Relaxed surfaces of Sc5Si2Te2 (Cmce)

Miller indices refer to the conventional cell with roughly a = 14.4 Å, b = 7.3 Å, c = 7.3 Å. A slab's termination, or an adsorbate's site, needn't be the most stable one. Unless it was free, the lattice is the bulk crystal's, which may come from another functional.

A (100) slab (20 Sc, 8 Si and 8 Te atoms, net moment 7.9 μB), relaxed in r2SCAN:
36
Lattice="7.3338 0 0 0 7.3236 0 0 0 28.0144" pbc="T T F"
Te 0 0 7.384
Te 3.667 3.662 7.384
Sc 4.932 1.266 8.679
Sc 1.265 2.396 8.679
Sc 6.069 4.928 8.679
Sc 2.402 6.058 8.679
Sc 0 0 10.422
Si 2.726 0.931 10.409
Si 6.393 2.73 10.409
Sc 3.667 3.662 10.422
Si 0.941 4.593 10.409
Si 4.608 6.392 10.409
Sc 4.876 1.218 12.169
Sc 1.209 2.443 12.169
Sc 6.125 4.88 12.169
Sc 2.458 6.105 12.169
Te 0 0 13.38
Te 3.667 3.662 13.38
Te 3.667 0 14.634
Te 0 3.662 14.634
Sc 1.209 1.218 15.846
Sc 4.876 2.443 15.846
Sc 2.458 4.88 15.846
Sc 6.125 6.105 15.846
Sc 3.667 0 17.592
Si 6.393 0.931 17.605
Si 2.726 2.73 17.605
Sc 0 3.662 17.592
Si 4.608 4.593 17.605
Si 0.941 6.392 17.605
Sc 1.265 1.266 19.335
Sc 4.932 2.396 19.335
Sc 2.402 4.928 19.335
Sc 6.069 6.058 19.335
Te 3.667 0 20.631
Te 0 3.662 20.631

A (100) slab with Te2 beyond the crystal's formula (40 Sc, 16 Si and 18 Te atoms, net moment 12.6 μB), relaxed in r2SCAN:
74
Lattice="7.3236 0 0 0 14.6676 0 0 0 30.5254" pbc="T T F"
Te 6.974 14.335 7.701
Te 3.532 0.083 8.702
Te 7.313 3.771 8.673
Te 3.661 7.319 8.661
Te 0.055 10.771 8.655
Sc 6.073 1.248 9.82
Sc 5.091 12.415 9.766
Sc 1.189 13.414 9.823
Sc 2.351 2.432 9.944
Sc 4.926 4.955 9.969
Sc 1.262 6.093 9.982
Sc 6.062 8.546 9.973
Sc 2.406 9.691 9.957
Si 4.613 10.115 11.623
Si 2.781 11.955 11.591
Sc 3.665 0.008 11.652
Si 0.898 0.94 11.68
Si 4.58 2.727 11.655
Sc 7.314 3.68 11.701
Si 2.724 4.609 11.691
Si 6.387 6.391 11.72
Sc 3.666 7.337 11.712
Si 0.937 8.27 11.713
Sc 0.001 11.012 11.65
Si 6.4 13.745 11.693
Sc 6.087 1.231 13.44
Sc 2.431 2.452 13.419
Sc 4.869 4.869 13.449
Sc 6.083 8.567 13.436
Sc 2.468 9.823 13.389
Sc 4.89 12.226 13.415
Sc 1.244 13.441 13.405
Sc 1.22 6.126 13.463
Te 3.661 0.008 14.622
Te 0.023 11.002 14.616
Te 7.318 3.67 14.653
Te 3.649 7.345 14.656
Te 3.663 3.659 15.903
Te 7.301 7.332 15.91
Te 3.674 10.99 15.87
Te 0.006 14.664 15.872
Sc 4.892 1.214 17.106
Sc 1.236 2.436 17.086
Sc 6.08 4.893 17.12
Sc 2.434 6.108 17.11
Sc 4.856 8.512 17.136
Sc 1.241 9.768 17.09
Sc 6.104 12.208 17.062
Sc 2.454 13.465 17.076
Si 6.425 2.726 18.845
Si 0.924 4.59 18.832
Si 6.387 10.065 18.813
Sc 3.657 10.998 18.814
Si 0.937 11.943 18.806
Si 4.6 13.725 18.834
Sc 0.009 14.654 18.825
Si 2.744 0.94 18.871
Sc 3.658 3.659 18.874
Si 4.542 6.38 18.934
Sc -0.001 7.322 18.875
Si 2.711 8.219 18.903
Sc 6.062 12.241 20.543
Sc 4.972 1.235 20.582
Sc 4.918 8.644 20.568
Sc 1.262 9.789 20.552
Sc 2.398 13.379 20.557
Sc 1.251 2.419 20.705
Sc 6.134 4.92 20.702
Sc 2.233 5.919 20.759
Te 3.791 3.584 21.823
Te 7.268 7.564 21.87
Te 3.663 11.015 21.865
Te 0.01 14.564 21.852
Te 0.349 3.999 22.825

A (100) slab with Te4 beyond the crystal's formula (40 Sc, 16 Si and 20 Te atoms, net moment 9.2 μB), relaxed in r2SCAN:
76
Lattice="7.3236 0 0 0 14.6676 0 0 0 30.5254" pbc="T T F"
Te 0.311 0.3 7.704
Te 3.973 10.701 7.704
Te 3.783 0.051 8.734
Te 7.259 3.878 8.68
Te 3.598 7.123 8.68
Te 0.121 10.95 8.734
Sc 6.157 1.261 9.847
Sc 2.24 2.298 9.833
Sc 5.901 8.703 9.833
Sc 2.495 9.74 9.847
Sc 4.945 12.23 9.809
Sc 1.283 13.438 9.809
Sc 4.907 4.923 10.006
Sc 1.245 6.078 10.006
Sc 3.668 0.002 11.657
Si 0.938 0.918 11.72
Si 4.555 2.709 11.651
Sc 7.316 3.658 11.696
Si 2.699 4.542 11.678
Si 6.361 6.459 11.678
Sc 3.654 7.342 11.696
Si 0.893 8.292 11.651
Si 4.599 10.083 11.72
Sc 0.006 10.998 11.657
Si 2.777 11.946 11.669
Si 6.439 13.722 11.669
Sc 6.102 1.207 13.425
Sc 4.868 4.864 13.404
Sc 1.206 6.137 13.404
Sc 2.44 9.794 13.425
Sc 4.917 12.239 13.436
Sc 1.255 13.429 13.436
Sc 2.43 2.433 13.455
Sc 6.092 8.568 13.455
Te 7.306 3.675 14.64
Te 3.644 7.326 14.64
Te 0.015 11.006 14.636
Te 3.677 14.662 14.636
Te 3.647 3.673 15.89
Te 7.309 7.328 15.89
Te 3.68 11.008 15.885
Te 0.018 14.66 15.885
Sc 4.893 1.234 17.071
Sc 1.222 2.46 17.1
Sc 6.069 4.905 17.089
Sc 2.407 6.095 17.089
Sc 4.884 8.541 17.1
Sc 1.232 9.767 17.071
Sc 6.118 12.198 17.121
Sc 2.456 13.47 17.121
Sc 0.008 0.009 18.829
Si 6.386 2.749 18.806
Si 2.724 8.252 18.806
Sc 3.67 10.992 18.829
Si 0.962 11.876 18.848
Si 4.624 13.793 18.848
Si 2.769 0.958 18.874
Sc 3.655 3.665 18.869
Si 0.885 4.612 18.856
Si 4.546 6.389 18.856
Sc 7.317 7.336 18.869
Si 6.431 10.043 18.874
Sc 6.079 12.257 20.519
Sc 2.417 13.412 20.519
Sc 5.084 1.369 20.692
Sc 1.166 2.406 20.678
Sc 6.041 4.896 20.717
Sc 2.379 6.105 20.717
Sc 4.828 8.594 20.678
Sc 1.422 9.632 20.692
Te 3.54 3.616 21.792
Te 7.202 7.385 21.792
Te 3.726 11.212 21.845
Te 0.064 14.457 21.845
Te 7.013 3.367 22.822
Te 3.351 7.633 22.822
